Relaxed point defects in InSiO3 (P-31m)

Each is one defect in a periodic cell, named by the atoms that it adds and removes. Nearby atoms may have rearranged, and its site needn't be the most stable one. Unless it was free, the lattice is the bulk crystal's, which may come from another functional.

One In vacancy (In15O48Si16, charge +1, atomic moments summing to 1.7 μB), loosely relaxed in r2SCAN:
79
Lattice="-4.7497 -8.2267 0 -9.4993 0 0 0 0 -13.6536" pbc="T T T"
Si -11.884 -6.85 -13.646
Si -7.129 -6.866 -13.646
Si -4.74 -5.487 -13.646
Si -9.488 -2.744 -13.645
Si -7.13 -1.382 -13.644
Si -2.377 -1.36 -13.647
O -10.404 -6.672 -12.668
O -8.028 -5.677 -12.666
O -3.265 -5.657 -12.697
O -10.08 -4.113 -12.671
O -5.319 -4.114 -12.665
O -8.013 -2.577 -12.695
O -3.27 -2.554 -12.669
O -5.649 -1.556 -12.671
O -2.97 -0.002 -12.698
O -5.684 -6.611 -12.64
O -10.426 -1.609 -12.645
O -7.644 -0.002 -12.644
In -7.129 -4.108 -11.599
In -2.384 -4.127 -11.595
In -4.736 0 -11.596
In -9.474 -8.224 -8.908
In -7.136 -4.09 -8.905
In -2.388 -4.133 -8.909
In -4.75 -8.223 -8.496
O -6.654 -8.224 -7.918
O -3.798 -6.574 -7.918
O -8.548 -1.646 -7.919
O -11.286 -8.224 -7.823
O -8.614 -6.66 -7.794
O -10.962 -5.659 -7.793
O -6.231 -5.658 -7.821
O -8.921 -4.126 -7.791
O -4.173 -4.096 -7.794
O -6.214 -2.563 -7.791
O -1.482 -2.564 -7.823
O -3.865 -1.562 -7.792
Si -11.839 -6.846 -6.839
Si -7.149 -6.827 -6.839
Si -9.499 -5.482 -6.814
Si -4.76 -5.448 -6.839
Si -9.51 -2.773 -6.839
Si -4.75 -2.74 -6.814
Si -7.091 -1.376 -6.839
Si -2.399 -1.396 -6.839
O -12.512 -8.224 -5.938
O -7.675 -8.225 -5.877
O -5.618 -6.72 -5.938
O -3.286 -5.69 -5.877
O -8.037 -2.53 -5.876
O -0.869 -1.503 -5.938
O -10.401 -6.674 -5.83
O -8.017 -5.668 -5.829
O -10.08 -4.106 -5.83
O -5.331 -4.117 -5.829
O -3.267 -2.555 -5.83
O -5.652 -1.55 -5.83
In -9.462 -8.225 -4.761
In -4.749 -8.225 -4.751
In -7.144 -4.078 -4.757
In -2.393 -4.144 -4.76
In -7.124 -4.115 -2.048
In -2.374 -4.112 -2.043
In -9.497 -0.006 -2.028
In -4.753 -0.001 -2.043
O -8.597 -6.664 -0.986
O -3.863 -6.688 -0.959
O -10.975 -5.68 -0.987
O -6.227 -5.67 -0.979
O -8.93 -4.114 -0.986
O -4.181 -4.115 -0.986
O -6.223 -2.552 -0.985
O -1.475 -2.555 -0.982
O -3.845 -1.563 -0.987
O -8.608 -1.545 -0.958
O -6.551 -0.001 -0.981
O -1.777 0.001 -0.959
Si -9.502 -5.486 -0.011
Si -4.749 -2.742 -0.011

One In vacancy (In15O48Si16, charge +3), loosely relaxed in r2SCAN:
79
Lattice="-4.7497 -8.2267 0 -9.4993 0 0 0 0 -13.6536" pbc="T T T"
Si -11.89 -6.871 -13.628
Si -7.104 -6.858 -13.626
Si -4.758 -5.504 -13.626
Si -9.493 -2.727 -13.624
Si -7.14 -1.368 -13.623
Si -2.355 -1.364 -13.63
O -10.392 -6.668 -12.682
O -5.69 -6.599 -12.678
O -8.039 -5.671 -12.673
O -12.756 -5.644 -12.697
O -10.079 -4.122 -12.68
O -5.319 -4.1 -12.674
O -8.003 -2.592 -12.696
O -3.278 -2.561 -12.684
O -10.429 -1.616 -12.693
O -5.64 -1.559 -12.676
O -7.636 -0.003 -12.688
O -2.981 -0.002 -12.697
In -9.512 -8.221 -11.626
In -7.112 -4.135 -11.611
In -2.371 -4.098 -11.627
In -9.475 -8.224 -8.885
In -7.136 -4.093 -8.903
In -2.389 -4.132 -8.884
In -4.75 -8.225 -8.561
O -6.64 -8.225 -7.904
O -3.806 -6.588 -7.904
O -8.556 -1.634 -7.904
O -11.289 -8.225 -7.823
O -8.608 -6.659 -7.793
O -10.965 -5.664 -7.792
O -6.233 -5.658 -7.815
O -8.923 -4.123 -7.787
O -4.179 -4.101 -7.792
O -6.218 -2.561 -7.788
O -1.481 -2.563 -7.821
O -3.861 -1.562 -7.792
Si -11.85 -6.851 -6.838
Si -7.138 -6.833 -6.837
Si -9.499 -5.482 -6.816
Si -4.763 -5.462 -6.837
Si -9.507 -2.763 -6.837
Si -4.754 -2.739 -6.816
Si -7.101 -1.375 -6.837
Si -2.39 -1.389 -6.838
O -12.5 -8.225 -5.924
O -7.679 -8.225 -5.873
O -5.623 -6.714 -5.919
O -3.287 -5.69 -5.873
O -8.037 -2.532 -5.869
O -0.876 -1.513 -5.923
O -10.403 -6.671 -5.833
O -8.023 -5.675 -5.828
O -10.077 -4.107 -5.828
O -5.323 -4.116 -5.828
O -3.271 -2.551 -5.833
O -5.653 -1.552 -5.829
In -9.468 -8.223 -4.783
In -7.141 -4.085 -4.786
In -2.395 -4.138 -4.791
In 0.001 0 -4.74
In -11.88 -4.135 -2.006
In -7.135 -4.094 -2.009
In -4.728 -0.004 -2.012
In 0.001 0 -1.992
O -11.287 -8.225 -0.993
O -8.59 -6.663 -0.978
O -3.847 -6.663 -0.973
O -10.974 -5.685 -0.976
O -6.228 -5.664 -1.002
O -8.942 -4.112 -0.982
O -4.183 -4.119 -0.978
O -1.481 -2.563 -0.997
O -6.217 -2.538 -0.981
O -8.597 -1.562 -0.974
O -3.839 -1.566 -0.977
O -1.806 0.001 -0.975
Si -9.496 -5.486 -0.004
Si -4.751 -2.744 -0.004

One In vacancy (In15O48Si16, charge -1), loosely relaxed in r2SCAN:
79
Lattice="-4.7497 -8.2267 0 -9.4993 0 0 0 0 -13.6536" pbc="T T T"
Si -11.896 -6.892 -13.601
Si -7.079 -6.858 -13.6
Si -4.772 -5.526 -13.601
Si -9.523 -2.703 -13.6
Si -2.331 -1.371 -13.6
Si -7.149 -1.333 -13.599
O -12.382 -8.225 -12.653
O -10.387 -6.652 -12.67
O -5.679 -6.617 -12.657
O -8.042 -5.671 -12.671
O -3.259 -5.646 -12.683
O -10.066 -4.132 -12.67
O -5.318 -4.098 -12.671
O -8.011 -2.58 -12.681
O -3.296 -2.557 -12.671
O -5.639 -1.575 -12.67
O -0.934 -1.616 -12.653
O -2.983 -0.002 -12.683
In -7.113 -4.136 -11.655
In -2.362 -4.089 -11.655
In -4.776 0 -11.649
In -9.476 -8.225 -8.936
In -7.136 -4.091 -8.93
In -2.387 -4.133 -8.929
In -9.498 0 -8.635
O -6.618 -8.225 -7.913
O -3.816 -6.608 -7.913
O -8.565 -1.616 -7.914
O -11.29 -8.225 -7.828
O -8.608 -6.663 -7.805
O -10.967 -5.666 -7.804
O -6.229 -5.664 -7.826
O -8.923 -4.121 -7.803
O -4.175 -4.103 -7.805
O -6.218 -2.558 -7.803
O -1.48 -2.56 -7.827
O -3.858 -1.56 -7.804
Si -11.846 -6.853 -6.842
Si -7.141 -6.831 -6.841
Si -9.499 -5.483 -6.824
Si -4.762 -5.457 -6.841
Si -9.512 -2.766 -6.841
Si -4.75 -2.74 -6.824
Si -7.097 -1.371 -6.841
Si -2.391 -1.394 -6.841
O -12.503 -8.226 -5.924
O -7.68 -8.225 -5.889
O -5.623 -6.713 -5.925
O -3.285 -5.689 -5.889
O -8.035 -2.534 -5.888
O -0.873 -1.511 -5.924
O -10.396 -6.679 -5.844
O -8.015 -5.662 -5.842
O -10.086 -4.109 -5.843
O -5.336 -4.116 -5.843
O -3.266 -2.562 -5.843
O -5.646 -1.545 -5.843
In -9.461 -8.225 -4.723
In -4.75 -8.226 -4.7
In -7.143 -4.079 -4.726
In -2.394 -4.146 -4.725
In -7.14 -4.089 -1.985
In -2.392 -4.141 -1.986
In -4.719 0.001 -1.988
In -0.001 0.001 -1.93
O -13.339 -6.653 -0.978
O -8.582 -6.65 -0.982
O -10.966 -5.697 -0.983
O -6.228 -5.669 -1.015
O -8.948 -4.105 -0.982
O -4.202 -4.12 -0.983
O -1.479 -2.561 -1.016
O -6.22 -2.53 -0.981
O -8.592 -1.573 -0.974
O -3.832 -1.577 -0.981
O -6.543 -0.001 -1.013
O -1.821 -0.001 -0.978
Si -9.498 -5.484 -0.012
Si -4.751 -2.744 -0.012

One In vacancy (In15O48Si16, charge -3), loosely relaxed in r2SCAN:
79
Lattice="-4.7497 -8.2267 0 -9.4993 0 0 0 0 -13.6536" pbc="T T T"
Si -11.896 -6.9 -13.611
Si -7.077 -6.856 -13.611
Si -4.775 -5.527 -13.611
Si -9.524 -2.704 -13.611
Si -2.327 -1.375 -13.612
Si -7.147 -1.331 -13.612
O -10.382 -6.66 -12.677
O -5.68 -6.617 -12.686
O -8.041 -5.665 -12.676
O -12.755 -5.642 -12.694
O -10.073 -4.136 -12.677
O -5.325 -4.096 -12.676
O -8.006 -2.589 -12.695
O -3.293 -2.566 -12.677
O -10.431 -1.615 -12.685
O -5.632 -1.571 -12.677
O -7.637 -0.002 -12.686
O -2.987 -0.003 -12.695
In -11.863 -4.096 -11.622
In -7.114 -4.135 -11.618
In -4.773 -0.003 -11.619
In -4.749 -8.223 -9.363
In -9.499 -8.224 -8.892
In -7.126 -4.109 -8.892
In -2.376 -4.111 -8.888
O -11.282 -8.223 -7.782
O -6.558 -8.223 -7.778
O -8.608 -6.665 -7.8
O -3.847 -6.658 -7.778
O -10.972 -5.662 -7.799
O -6.234 -5.653 -7.782
O -8.921 -4.116 -7.801
O -4.171 -4.104 -7.799
O -6.221 -2.558 -7.801
O -1.484 -2.566 -7.782
O -8.596 -1.562 -7.777
O -3.858 -1.555 -7.8
Si -11.903 -6.853 -6.834
Si -7.111 -6.876 -6.835
Si -9.5 -5.481 -6.815
Si -4.737 -5.506 -6.834
Si -9.486 -2.715 -6.834
Si -4.75 -2.739 -6.815
Si -7.153 -1.368 -6.835
Si -2.361 -1.344 -6.834
O -12.44 -8.224 -5.819
O -7.713 -8.224 -5.814
O -10.406 -6.66 -5.841
O -5.655 -6.657 -5.819
O -8.026 -5.678 -5.841
O -3.269 -5.659 -5.813
O -10.067 -4.108 -5.84
O -5.317 -4.114 -5.841
O -8.018 -2.563 -5.815
O -3.276 -2.544 -5.84
O -5.656 -1.561 -5.841
O -0.905 -1.564 -5.819
In -9.517 -8.224 -4.752
In -7.117 -4.126 -4.754
In -4.75 -8.224 -4.742
In -2.367 -4.096 -4.749
In -11.888 -4.14 -2.026
In -7.139 -4.091 -2.022
In -9.499 -0.001 -1.996
In -4.721 -0.002 -2.025
O -8.584 -6.656 -0.986
O -3.841 -6.654 -0.991
O -10.97 -5.694 -0.985
O -6.23 -5.664 -1.035
O -8.945 -4.109 -0.986
O -4.194 -4.121 -0.985
O -1.481 -2.566 -1.036
O -6.221 -2.536 -0.986
O -8.591 -1.575 -0.992
O -3.834 -1.575 -0.986
O -6.539 -0.002 -1.037
O -1.817 -0.002 -0.992
Si -9.499 -5.487 -0.015
Si -4.75 -2.745 -0.016

One In vacancy (In15O48Si16, charge +2, atomic moments summing to 2.5 μB), loosely relaxed in r2SCAN:
79
Lattice="-4.7497 -8.2267 0 -9.4993 0 0 0 0 -13.6536" pbc="T T T"
Si -7.16 -6.861 -13.65
Si -4.729 -5.457 -13.651
Si -9.481 -2.768 -13.65
Si -7.113 -1.402 -13.65
O -10.404 -6.682 -12.672
O -8.02 -5.665 -12.67
O -3.259 -5.641 -12.702
O -10.085 -4.109 -12.671
O -5.335 -4.115 -12.67
O -8.004 -2.592 -12.702
O -3.262 -2.558 -12.672
O -5.649 -1.549 -12.672
O -2.986 0.001 -12.702
O -5.689 -6.601 -12.591
O -10.422 -1.6 -12.605
O -7.653 -0.002 -12.602
In -9.47 -8.226 -11.572
In -7.138 -4.091 -11.56
In -2.392 -4.139 -11.573
In -9.477 -8.225 -8.888
In -7.133 -4.095 -8.896
In -2.385 -4.131 -8.886
In 0.001 0.001 -8.515
O -3.801 -6.584 -7.913
O -8.55 -1.643 -7.913
O -1.895 0.001 -7.913
O -11.294 -8.225 -7.829
O -8.611 -6.659 -7.801
O -10.961 -5.663 -7.801
O -6.227 -5.666 -7.827
O -8.919 -4.127 -7.801
O -4.175 -4.097 -7.802
O -6.213 -2.565 -7.801
O -1.477 -2.557 -7.828
O -3.863 -1.564 -7.801
Si -11.841 -6.846 -6.844
Si -7.147 -6.832 -6.844
Si -9.499 -5.483 -6.822
Si -4.757 -5.452 -6.844
Si -9.507 -2.774 -6.843
Si -4.749 -2.741 -6.822
Si -7.091 -1.379 -6.844
Si -2.398 -1.394 -6.843
O -5.621 -6.715 -5.933
O -3.285 -5.691 -5.879
O -8.035 -2.535 -5.88
O -0.872 -1.512 -5.932
O -7.753 0 -5.933
O -2.927 0.001 -5.879
O -10.401 -6.673 -5.839
O -8.017 -5.672 -5.84
O -10.077 -4.108 -5.839
O -5.328 -4.119 -5.84
O -3.268 -2.554 -5.839
O -5.651 -1.553 -5.839
In -7.141 -4.084 -4.779
In -2.392 -4.142 -4.775
In -9.498 0 -4.78
In -4.716 0.001 -4.773
In -7.108 -4.143 -2.068
In -2.358 -4.085 -2.069
In -4.783 -0.001 -2.07
In 0 -0.001 -2.068
O -8.599 -6.668 -0.997
O -10.976 -5.675 -0.997
O -6.218 -5.685 -0.96
O -8.924 -4.111 -0.996
O -4.176 -4.116 -0.998
O -6.228 -2.555 -0.995
O -1.466 -2.538 -0.968
O -3.848 -1.559 -0.997
O -6.57 0 -0.966
O -6.476 -8.224 -0.899
O -3.89 -6.731 -0.9
O -8.638 -1.492 -0.893
Si -11.865 -6.826 -0.001
Si -9.502 -5.485 -0.015
Si -4.748 -2.742 -0.015
Si -2.405 -1.365 -0.001

One In vacancy (In15O48Si16, charge -2, atomic moments summing to 0.6 μB), loosely relaxed in r2SCAN:
79
Lattice="-4.7497 -8.2267 0 -9.4993 0 0 0 0 -13.6536" pbc="T T T"
Si -11.896 -6.893 -13.606
Si -7.081 -6.857 -13.606
Si -4.771 -5.523 -13.605
Si -9.521 -2.705 -13.606
Si -2.332 -1.371 -13.606
Si -7.147 -1.334 -13.605
O -10.383 -6.656 -12.675
O -5.683 -6.61 -12.669
O -8.043 -5.666 -12.674
O -12.754 -5.639 -12.688
O -10.07 -4.135 -12.675
O -5.322 -4.095 -12.674
O -8.005 -2.589 -12.688
O -3.294 -2.563 -12.675
O -5.634 -1.573 -12.675
O -0.935 -1.618 -12.668
O -7.632 0 -12.668
O -2.989 -0.001 -12.688
In -11.86 -4.091 -11.634
In -7.112 -4.135 -11.63
In -4.777 -0.002 -11.632
In -14.243 -8.225 -8.974
In -9.498 -8.225 -8.912
In -7.126 -4.108 -8.912
In -2.376 -4.115 -8.909
O -11.29 -8.225 -7.806
O -6.552 -8.225 -7.819
O -8.602 -6.667 -7.81
O -3.849 -6.664 -7.821
O -10.974 -5.669 -7.81
O -6.229 -5.665 -7.805
O -8.923 -4.113 -7.81
O -4.174 -4.11 -7.81
O -6.225 -2.555 -7.81
O -1.479 -2.558 -7.806
O -8.599 -1.56 -7.821
O -3.852 -1.556 -7.81
Si -11.877 -6.857 -6.835
Si -7.122 -6.854 -6.833
Si -9.5 -5.482 -6.827
Si -4.75 -5.486 -6.835
Si -9.5 -2.737 -6.835
Si -4.75 -2.741 -6.827
Si -7.128 -1.366 -6.835
Si -2.372 -1.37 -6.833
O -12.457 -8.225 -5.853
O -7.702 -8.225 -5.858
O -5.646 -6.673 -5.854
O -3.274 -5.669 -5.858
O -8.023 -2.555 -5.858
O -0.896 -1.551 -5.854
O -10.399 -6.669 -5.849
O -8.024 -5.668 -5.847
O -10.077 -4.111 -5.848
O -5.328 -4.113 -5.848
O -3.274 -2.556 -5.848
O -5.649 -1.555 -5.848
In -9.496 -8.225 -4.742
In -4.749 -8.225 -4.737
In -7.127 -4.107 -4.741
In -2.378 -4.117 -4.742
In -7.139 -4.09 -2.014
In -2.389 -4.138 -2.014
In -4.722 -0.001 -2.014
In 0 -0.001 -1.963
O -8.584 -6.653 -0.988
O -3.841 -6.652 -0.982
O -10.969 -5.694 -0.988
O -6.229 -5.665 -1.019
O -8.945 -4.108 -0.987
O -4.196 -4.119 -0.988
O -1.48 -2.562 -1.021
O -6.22 -2.534 -0.987
O -8.591 -1.574 -0.981
O -3.834 -1.575 -0.988
O -6.541 -0.001 -1.021
O -1.818 -0.001 -0.982
Si -9.499 -5.485 -0.017
Si -4.75 -2.743 -0.017

One Si vacancy (In16O48Si15, charge +2), loosely relaxed in r2SCAN:
79
Lattice="-4.7497 -8.2267 0 -9.4993 0 0 0 0 -13.6536" pbc="T T T"
Si -11.839 -6.879 -13.633
O -10.368 -6.69 -12.679
O -8.063 -5.664 -12.689
O -10.1 -4.104 -12.676
O -8.005 -2.595 -12.683
O -3.246 -2.529 -12.695
O -10.376 -1.536 -12.675
O -5.637 -1.528 -12.691
O -7.67 -0.05 -12.665
O -2.982 -0.013 -12.679
O -5.83 -6.639 -12.597
O -12.719 -5.848 -12.58
O -5.223 -3.97 -12.629
In -4.727 -8.1 -11.695
In -7.028 -4.195 -11.689
In -2.484 -4.156 -11.7
In -4.749 -0.005 -11.566
In -4.749 -8.215 -8.883
In -7.113 -4.115 -8.884
In -2.378 -4.116 -8.873
In -4.748 0 -8.877
O -11.301 -8.224 -7.803
O -13.343 -6.663 -7.805
O -8.596 -6.663 -7.804
O -10.973 -5.666 -7.809
O -6.222 -5.674 -7.806
O -8.921 -4.111 -7.807
O -4.178 -4.113 -7.807
O -10.97 -2.554 -7.806
O -6.225 -2.553 -7.815
O -8.6 -1.551 -7.808
O -3.844 -1.563 -7.805
O -1.796 0.001 -7.813
Si -11.866 -6.86 -6.826
Si -7.128 -6.856 -6.827
Si -9.495 -5.49 -6.827
Si -4.751 -5.485 -6.827
Si -9.491 -2.736 -6.827
Si -4.751 -2.733 -6.828
Si -7.119 -1.368 -6.828
Si -2.378 -1.365 -6.827
O -7.694 -8.226 -5.851
O -5.65 -1.562 -5.852
O -10.4 -6.66 -5.848
O -5.65 -6.665 -5.849
O -8.022 -5.668 -5.842
O -3.277 -5.675 -5.846
O -10.071 -4.109 -5.847
O -5.319 -4.11 -5.85
O -8.019 -2.557 -5.849
O -3.27 -2.556 -5.844
O -10.396 -1.555 -5.847
O -7.699 0 -5.84
In -4.746 -8.215 -4.771
In -7.116 -4.116 -4.77
In -2.379 -4.115 -4.783
In -4.75 0 -4.78
In -4.752 -0.002 -2.086
In -4.771 -8.109 -1.967
In -7.011 -4.155 -1.966
In -2.465 -4.183 -1.95
O -6.298 -5.844 -1.065
O -4.295 -3.987 -1.063
O -13.176 -6.662 -1.019
O -8.629 -6.693 -0.974
O -10.942 -5.662 -0.957
O -8.897 -4.107 -0.979
O -10.977 -2.581 -0.976
O -6.25 -2.51 -0.987
O -8.621 -1.528 -0.971
O -3.85 -1.526 -0.977
O -6.515 -0.008 -0.961
O -1.811 -0.039 -0.966
Si -7.155 -6.874 -0.001
Si -9.498 -5.461 0.001
Si -9.491 -2.739 0.001
Si -4.749 -2.703 -0.02
Si -7.15 -1.389 0.001
Si -2.352 -1.38 0

One Si vacancy (In16O48Si15, charge -2, atomic moments summing to 1.8 μB), loosely relaxed in r2SCAN:
79
Lattice="-4.7497 -8.2267 0 -9.4993 0 0 0 0 -13.6536" pbc="T T T"
Si -2.346 -1.378 -13.652
Si -11.892 -6.851 -13.639
Si -7.112 -6.843 -13.648
Si -9.496 -2.741 -13.649
O -10.369 -6.688 -12.681
O -8.069 -5.65 -12.705
O -10.108 -4.103 -12.67
O -8.008 -2.595 -12.673
O -3.23 -2.536 -12.711
O -10.369 -1.53 -12.667
O -5.636 -1.528 -12.69
O -7.692 -0.053 -12.694
O -2.981 -0.015 -12.679
O -5.885 -6.617 -12.483
O -12.7 -5.895 -12.481
O -5.179 -3.927 -12.504
In -4.727 -8.066 -11.68
In -7.004 -4.214 -11.683
In -2.51 -4.173 -11.681
In -4.749 -0.001 -11.621
In -14.243 -8.222 -8.943
In -7.122 -4.119 -8.936
In -2.378 -4.109 -8.942
In -4.75 0 -8.891
O -11.299 -8.225 -7.804
O -8.598 -6.668 -7.805
O -3.852 -6.672 -7.803
O -10.976 -5.664 -7.809
O -6.224 -5.668 -7.804
O -8.916 -4.111 -7.809
O -4.168 -4.113 -7.805
O -10.975 -2.56 -7.808
O -6.228 -2.558 -7.81
O -8.604 -1.551 -7.807
O -3.848 -1.559 -7.805
O -1.791 0 -7.808
Si -11.878 -6.851 -6.827
Si -7.117 -6.853 -6.827
Si -9.498 -5.479 -6.829
Si -4.748 -5.484 -6.826
Si -9.498 -2.741 -6.83
Si -4.749 -2.749 -6.828
Si -7.128 -1.373 -6.829
Si -2.369 -1.373 -6.828
O -10.398 -6.667 -5.85
O -5.648 -1.559 -5.851
O -5.645 -6.672 -5.847
O -8.021 -5.667 -5.847
O -3.271 -5.666 -5.846
O -10.078 -4.111 -5.849
O -5.329 -4.114 -5.849
O -8.021 -2.56 -5.849
O -3.269 -2.559 -5.847
O -10.393 -1.554 -5.848
O -7.703 -0.001 -5.845
O -2.949 0 -5.849
In -4.75 0 -4.76
In -4.752 -8.226 -4.717
In -11.87 -4.115 -4.717
In -7.121 -4.11 -4.721
In -4.765 -8.108 -1.983
In -7.004 -4.163 -1.975
In -2.474 -4.182 -1.978
In -4.749 0 -2.04
O -4.304 -3.946 -1.157
O -13.135 -6.661 -1.136
O -6.314 -5.873 -1.148
O -8.63 -6.686 -0.976
O -8.903 -4.106 -0.987
O -10.973 -2.573 -0.986
O -6.253 -2.533 -0.959
O -8.614 -1.542 -0.982
O -3.842 -1.52 -0.979
O -6.516 -0.014 -0.967
O -10.952 -5.649 -0.943
O -1.791 -0.032 -0.943
Si -9.506 -5.458 -0.001
Si -4.738 -2.759 -0.016
Si -7.143 -1.391 0.001

One Si vacancy (In16O48Si15, charge -4), loosely relaxed in r2SCAN:
79
Lattice="-4.7497 -8.2267 0 -9.4993 0 0 0 0 -13.6536" pbc="T T T"
Si -7.147 -1.403 -13.652
Si -11.906 -6.857 -13.639
Si -9.498 -2.743 -13.647
O -10.358 -6.695 -12.689
O -8.09 -5.631 -12.719
O -10.141 -4.099 -12.669
O -8 -2.624 -12.671
O -3.204 -2.521 -12.721
O -10.351 -1.507 -12.669
O -5.643 -1.516 -12.692
O -7.697 -0.084 -12.707
O -2.991 -0.022 -12.692
O -5.966 -6.569 -12.418
O -12.697 -6.007 -12.384
O -5.076 -3.894 -12.418
In -4.713 -7.944 -11.732
In -6.897 -4.286 -11.741
In -2.632 -4.221 -11.733
In -4.748 -0.004 -11.658
In -14.237 -8.22 -8.988
In -7.123 -4.124 -8.979
In -2.38 -4.102 -8.981
In -4.747 0.001 -8.928
O -11.293 -8.224 -7.806
O -8.598 -6.671 -7.806
O -3.852 -6.673 -7.802
O -10.975 -5.661 -7.809
O -6.225 -5.665 -7.802
O -8.912 -4.109 -7.81
O -4.165 -4.113 -7.802
O -10.975 -2.561 -7.808
O -6.228 -2.559 -7.81
O -3.85 -1.554 -7.804
O -8.604 -1.547 -7.81
O -1.788 0 -7.808
Si -7.113 -6.85 -6.828
Si -11.88 -6.849 -6.829
Si -9.496 -5.476 -6.831
Si -4.747 -5.484 -6.826
Si -4.747 -2.751 -6.828
Si -9.496 -2.739 -6.832
Si -7.129 -1.373 -6.831
Si -2.366 -1.373 -6.829
O -10.395 -6.67 -5.853
O -10.078 -4.11 -5.852
O -8.02 -2.56 -5.852
O -5.646 -1.555 -5.854
O -2.951 0.001 -5.851
O -5.643 -6.674 -5.848
O -12.767 -5.665 -5.848
O -8.019 -5.663 -5.849
O -5.33 -4.113 -5.85
O -3.266 -2.56 -5.848
O -10.391 -1.551 -5.85
O -7.705 -0.001 -5.848
In -11.863 -4.121 -4.683
In -7.119 -4.101 -4.684
In -4.749 0.001 -4.733
In -0.006 0 -4.677
In -4.754 -0.003 -1.998
In -4.762 -8.006 -1.931
In -6.927 -4.208 -1.93
In -2.554 -4.232 -1.928
O -13.081 -6.61 -1.18
O -6.32 -5.948 -1.22
O -4.369 -3.899 -1.221
O -8.659 -6.688 -0.969
O -8.895 -4.104 -0.992
O -10.978 -2.586 -0.99
O -8.624 -1.535 -0.987
O -3.837 -1.503 -0.969
O -6.511 -0.036 -0.965
O -10.949 -5.638 -0.926
O -6.269 -2.541 -0.938
O -1.786 -0.046 -0.936
Si -7.109 -6.829 -0.004
Si -9.515 -5.45 0
Si -4.733 -2.772 -0.004
Si -2.335 -1.375 0

One Si vacancy (In16O48Si15, charge +1, atomic moments summing to 4.3 μB), loosely relaxed in r2SCAN:
79
Lattice="-4.7497 -8.2267 0 -9.4993 0 0 0 0 -13.6536" pbc="T T T"
Si -4.755 -2.734 -13.642
O -10.392 -6.688 -12.675
O -8.046 -5.67 -12.699
O -10.085 -4.114 -12.67
O -8.028 -2.574 -12.671
O -3.264 -2.547 -12.691
O -10.394 -1.562 -12.667
O -5.65 -1.551 -12.663
O -7.702 -0.025 -12.704
O -2.971 -0.009 -12.673
O -5.806 -6.706 -12.553
O -5.266 -3.999 -12.557
O -12.65 -5.8 -12.525
In -7.135 -4.161 -11.6
In -2.392 -4.067 -11.58
In -9.455 -0.005 -11.596
In -4.755 -0.007 -11.55
In -4.745 -8.215 -8.866
In -7.115 -4.11 -8.87
In -2.371 -4.108 -8.87
In -9.495 -8.222 -8.845
O -11.301 -8.221 -7.804
O -6.546 -8.221 -7.809
O -8.592 -6.657 -7.807
O -3.844 -6.659 -7.806
O -10.969 -5.666 -7.81
O -6.217 -5.669 -7.808
O -8.919 -4.107 -7.811
O -4.171 -4.109 -7.808
O -10.968 -2.548 -7.806
O -6.22 -2.548 -7.813
O -8.596 -1.552 -7.808
O -3.842 -1.559 -7.805
Si -11.87 -6.848 -6.826
Si -7.118 -6.849 -6.827
Si -9.495 -5.477 -6.829
Si -4.745 -5.478 -6.827
Si -9.493 -2.736 -6.828
Si -4.744 -2.74 -6.828
Si -7.123 -1.367 -6.828
Si -2.369 -1.367 -6.826
O -5.649 -1.561 -5.851
O -12.442 -8.221 -5.842
O -7.689 -8.221 -5.849
O -10.396 -6.657 -5.848
O -5.646 -6.659 -5.846
O -8.02 -5.668 -5.846
O -3.272 -5.669 -5.846
O -10.066 -4.107 -5.848
O -5.319 -4.109 -5.847
O -8.02 -2.55 -5.847
O -3.271 -2.548 -5.844
O -10.393 -1.554 -5.845
In -9.495 -8.223 -4.809
In -4.744 -8.216 -4.788
In -11.87 -4.109 -4.793
In -7.118 -4.11 -4.786
In -11.838 -4.155 -2.063
In -7.11 -4.071 -2.064
In -4.756 -0.009 -2.104
In -4.791 -8.221 -2.05
O -13.219 -6.685 -1.091
O -6.339 -5.792 -1.111
O -4.216 -3.948 -1.121
O -8.617 -6.689 -0.983
O -10.963 -5.673 -0.959
O -8.924 -4.115 -0.987
O -10.975 -2.568 -0.981
O -8.611 -1.563 -0.985
O -3.859 -1.549 -0.977
O -6.54 -0.013 -0.989
O -1.806 -0.025 -0.958
O -6.241 -2.552 -0.949
Si -11.867 -6.873 -0.009
Si -7.143 -6.869 -0.003
Si -9.505 -5.46 0
Si -9.5 -2.748 0.001
Si -7.15 -1.391 0.001
Si -2.351 -1.393 0.001
